Relaxed structures: I4/mmm TiAl3(001) on P4/mmm NbIr(100)

3 cells of TiAl3(001) on 4 of NbIr(100), with [100] along [001]; the film is strained by +1.1% and −0.3% in the plane and −0.1% along its normal. The learned potential PET-MAD placed the film on the substrate, for up to three pairs of terminations. DFT then relaxed up to 6 Å on each side of the interface, with the rest of the substrate held and the rest of the film rigid, and the same atoms of each slab alone.

The interface (27 Al, 20 Ir, 20 Nb and 9 Ti atoms), relaxed in r2SCAN+rVV10:
76
Lattice="0 3.857 0 -11.4116 0 0 0 0 38.4" pbc="T T F"
Nb -8.559 0.002 6.638
Nb -5.706 0.002 6.638
Nb -2.853 0.002 6.638
Nb 0 0.002 6.638
Ir -9.985 1.928 7.836
Ir -7.132 1.928 7.836
Ir -4.279 1.928 7.836
Ir -1.426 1.928 7.836
Nb -8.559 0.001 9.358
Nb -5.706 0.001 9.358
Nb -2.853 0.001 9.358
Nb 0 0.001 9.358
Ir -9.985 1.928 10.77
Ir -7.132 1.928 10.77
Ir -4.279 1.928 10.77
Ir -1.426 1.928 10.77
Nb -8.559 0 12.191
Nb -5.706 0 12.191
Nb -2.853 0 12.191
Nb 0 0 12.191
Ir -9.985 1.929 13.618
Ir -7.132 1.929 13.618
Ir -4.279 1.929 13.618
Ir -1.426 1.929 13.618
Nb -8.544 0 15.056
Nb -5.705 0 15.063
Nb -2.866 0 15.055
Nb 0.001 0 15.068
Ir -9.984 1.928 16.452
Ir -7.123 1.928 16.467
Ir -4.285 1.928 16.466
Ir -1.424 1.928 16.452
Nb -8.563 0 17.933
Nb -2.842 0 17.931
Nb -11.408 0 17.958
Nb -5.703 3.856 18.011
Ir -9.996 1.928 19.299
Ir -7.145 1.928 19.279
Ir -4.257 1.928 19.277
Ir -1.408 1.928 19.299
Ti -11.404 3.856 20.926
Ti -7.871 3.856 20.904
Ti -3.523 3.856 20.902
Al -5.698 1.927 21.259
Al -9.585 1.927 21.643
Al -1.809 1.927 21.645
Al -5.697 3.856 23.211
Al -7.583 1.927 23.337
Al -3.812 1.927 23.338
Al -9.501 3.856 23.414
Al -1.892 3.856 23.415
Al -11.403 1.927 23.501
Ti -5.697 1.927 25.398
Ti -9.484 1.927 25.457
Ti -1.91 1.927 25.457
Al -11.403 3.856 25.532
Al -7.58 3.856 25.47
Al -3.814 3.856 25.47
Al -11.4 1.927 27.578
Al -7.597 1.927 27.578
Al -3.793 1.927 27.578
Al -9.502 3.856 27.585
Al -5.698 3.856 27.585
Al -1.894 3.856 27.585
Al -9.502 1.928 29.664
Al -5.698 1.928 29.664
Al -1.894 1.928 29.664
Ti -11.404 3.855 29.724
Ti -7.6 3.855 29.724
Ti -3.796 3.855 29.724
Al -9.505 0.001 31.757
Al -5.701 0.001 31.757
Al -1.897 0.001 31.757
Al -11.404 1.929 31.756
Al -7.6 1.929 31.756
Al -3.796 1.929 31.756

The strained slab of I4/mmm TiAl3(001) alone (27 Al and 9 Ti atoms), relaxed in r2SCAN+rVV10:
36
Lattice="0 3.857 0 -11.4116 0 0 0 0 24" pbc="T T F"
Al -9.496 1.928 6.68
Al -5.692 1.928 6.68
Al -1.888 1.928 6.68
Ti -11.398 3.856 6.768
Ti -7.594 3.856 6.768
Ti -3.79 3.856 6.768
Al -9.496 3.856 8.844
Al -5.692 3.856 8.844
Al -1.888 3.856 8.844
Al -11.398 1.928 8.856
Al -7.594 1.928 8.856
Al -3.79 1.928 8.856
Ti -9.496 1.928 11.018
Ti -5.692 1.928 11.018
Ti -1.888 1.928 11.018
Al -11.398 3.856 10.972
Al -7.594 3.856 10.972
Al -3.79 3.856 10.972
Al -9.497 0 13.134
Al -5.693 0 13.134
Al -1.889 0 13.134
Al -11.396 1.928 13.128
Al -7.592 1.928 13.128
Al -3.788 1.928 13.128
Al -9.498 1.929 15.213
Al -5.694 1.929 15.213
Al -1.89 1.929 15.213
Ti -11.399 3.856 15.274
Ti -7.595 3.856 15.274
Ti -3.791 3.856 15.274
Al -9.5 0.002 17.307
Al -5.696 0.002 17.307
Al -1.892 0.002 17.307
Al -11.399 1.93 17.305
Al -7.595 1.93 17.305
Al -3.791 1.93 17.305

The interface (27 Al, 20 Ir, 20 Nb and 9 Ti atoms), relaxed in r2SCAN+rVV10:
76
Lattice="0 3.857 0 -11.4116 0 0 0 0 38.4" pbc="T T F"
Nb -8.559 0.002 6.54
Nb -5.706 0.002 6.54
Nb -2.853 0.002 6.54
Nb 0 0.002 6.54
Ir -9.985 1.928 7.738
Ir -7.132 1.928 7.738
Ir -4.279 1.928 7.738
Ir -1.426 1.928 7.738
Nb -8.559 0.001 9.26
Nb -5.706 0.001 9.26
Nb -2.853 0.001 9.26
Nb 0 0.001 9.26
Ir -9.985 1.928 10.673
Ir -7.132 1.928 10.673
Ir -4.279 1.928 10.673
Ir -1.426 1.928 10.673
Nb -8.559 0 12.094
Nb -5.706 0 12.094
Nb -2.853 0 12.094
Nb 0 0 12.094
Ir -9.985 1.929 13.52
Ir -7.132 1.929 13.52
Ir -4.279 1.929 13.52
Ir -1.426 1.929 13.52
Nb -2.853 0 14.883
Nb -11.376 0 14.964
Nb -8.559 0 15.005
Nb -5.743 0 14.964
Ir -4.314 1.929 16.292
Ir -1.395 1.929 16.292
Ir -9.978 1.929 16.435
Ir -7.142 1.929 16.435
Nb -2.855 0.001 17.701
Nb -11.377 0.001 17.927
Nb -5.744 0.001 17.927
Nb -8.56 0.001 18.01
Ir -4.159 1.929 19.046
Ir -1.551 1.929 19.046
Ir -10.09 1.93 19.326
Ir -7.032 1.93 19.326
Al -2.856 0.001 20.647
Al -10.325 0.002 21.045
Al -6.799 0.002 21.045
Al -8.562 1.93 21.325
Al -5.005 1.93 21.262
Al -0.708 1.93 21.262
Ti -4.753 0.002 23.201
Ti -0.961 0.002 23.201
Al -2.857 1.931 23.17
Ti -8.563 0.002 23.332
Al -10.456 1.931 23.37
Al -6.67 1.931 23.37
Al -2.857 0.002 25.344
Al -10.482 0.002 25.397
Al -6.644 0.002 25.397
Al -8.563 1.931 25.426
Al -4.739 1.931 25.381
Al -0.975 1.931 25.381
Ti -10.464 1.931 27.501
Ti -6.661 1.931 27.501
Ti -2.857 1.931 27.501
Al -8.564 0.003 27.564
Al -4.76 0.003 27.564
Al -0.956 0.003 27.564
Al -10.467 0.002 29.702
Al -6.663 0.002 29.702
Al -2.859 0.002 29.702
Al -8.564 1.931 29.699
Al -4.761 1.931 29.699
Al -0.957 1.931 29.699
Ti -8.566 3.856 31.74
Ti -4.762 3.856 31.74
Ti -0.958 3.856 31.74
Al -10.467 1.927 31.849
Al -6.663 1.927 31.849
Al -2.859 1.927 31.849

The strained slab of I4/mmm TiAl3(001) alone (27 Al and 9 Ti atoms), relaxed in r2SCAN+rVV10:
36
Lattice="0 3.857 0 -11.4116 0 0 0 0 24" pbc="T T F"
Al -10.467 0.004 6.705
Al -6.663 0.004 6.705
Al -2.86 0.004 6.705
Al -8.565 1.932 6.706
Al -4.761 1.932 6.706
Al -0.957 1.932 6.706
Ti -8.566 0.004 8.699
Ti -4.762 0.004 8.699
Ti -0.958 0.004 8.699
Al -10.467 1.933 8.801
Al -6.663 1.933 8.801
Al -2.86 1.933 8.801
Al -10.468 0.005 10.851
Al -6.664 0.005 10.851
Al -2.86 0.005 10.851
Al -8.566 1.933 10.857
Al -4.762 1.933 10.857
Al -0.958 1.933 10.857
Al -8.567 0.005 13.023
Al -4.763 0.005 13.023
Al -0.96 0.005 13.023
Ti -10.468 1.933 12.959
Ti -6.664 1.933 12.959
Ti -2.86 1.933 12.959
Al -10.47 0.005 15.161
Al -6.667 0.005 15.161
Al -2.863 0.005 15.161
Al -8.568 1.934 15.157
Al -4.764 1.934 15.157
Al -0.96 1.934 15.157
Ti -8.57 0.002 17.198
Ti -4.766 0.002 17.198
Ti -0.962 0.002 17.198
Al -10.471 1.93 17.307
Al -6.667 1.93 17.307
Al -2.863 1.93 17.307

The interface (27 Al, 20 Ir, 20 Nb and 9 Ti atoms), relaxed in r2SCAN+rVV10:
76
Lattice="0 3.857 0 -11.4116 0 0 0 0 40.32" pbc="T T F"
Ir -9.981 1.931 7.304
Ir -7.128 1.931 7.304
Ir -4.275 1.931 7.304
Ir -1.422 1.931 7.304
Nb -8.558 0.006 8.46
Nb -5.705 0.006 8.46
Nb -2.852 0.006 8.46
Nb 0.001 0.006 8.46
Ir -9.984 1.929 10.01
Ir -7.131 1.929 10.01
Ir -4.279 1.929 10.01
Ir -1.426 1.929 10.01
Nb -8.561 0.003 11.434
Nb -5.708 0.003 11.434
Nb -2.855 0.003 11.434
Nb -0.002 0.003 11.434
Ir -9.985 1.929 12.867
Ir -7.132 1.929 12.867
Ir -4.279 1.929 12.867
Ir -1.426 1.929 12.867
Nb -8.559 0 14.294
Nb -5.706 0 14.294
Nb -2.853 0 14.294
Nb 0 0 14.294
Ir -9.971 1.929 15.711
Ir -7.149 1.929 15.71
Ir -4.269 1.929 15.675
Ir -1.44 1.929 15.675
Nb -11.329 3.856 17.115
Nb -5.794 3.856 17.115
Nb -8.561 0 17.182
Nb -2.856 0.001 17.217
Ir -4.357 1.93 18.415
Ir -1.351 1.931 18.416
Ir -9.997 1.927 18.691
Ir -7.123 1.926 18.686
Nb -5.311 0.002 20.015
Nb -0.401 0.002 20.015
Nb -8.563 0 20.062
Nb -2.856 1.93 20.428
Al -2.857 0.002 22.321
Al -8.563 1.93 22.283
Al -4.915 1.931 22.278
Al -0.799 1.931 22.279
Al -10.363 0.002 22.357
Al -6.763 0.002 22.355
Ti -2.858 1.931 24.324
Al -4.772 0.003 24.433
Al -0.943 0.003 24.433
Ti -10.457 1.931 24.446
Ti -6.67 1.931 24.446
Al -8.563 0.003 24.469
Al -2.858 0.003 26.538
Al -4.75 1.931 26.531
Al -0.966 1.931 26.531
Al -10.469 0.003 26.562
Al -6.658 0.003 26.562
Al -8.563 1.931 26.558
Ti -8.563 0.003 28.666
Ti -4.759 0.003 28.666
Ti -0.955 0.003 28.666
Al -10.466 1.932 28.729
Al -6.662 1.932 28.729
Al -2.858 1.932 28.729
Al -10.467 0.003 30.863
Al -6.663 0.003 30.863
Al -2.859 0.003 30.863
Al -8.565 1.931 30.867
Al -4.761 1.931 30.867
Al -0.958 1.931 30.867
Ti -10.468 1.928 32.904
Ti -6.665 1.928 32.904
Ti -2.861 1.928 32.904
Al -8.566 3.856 33.013
Al -4.762 3.856 33.013
Al -0.958 3.856 33.013
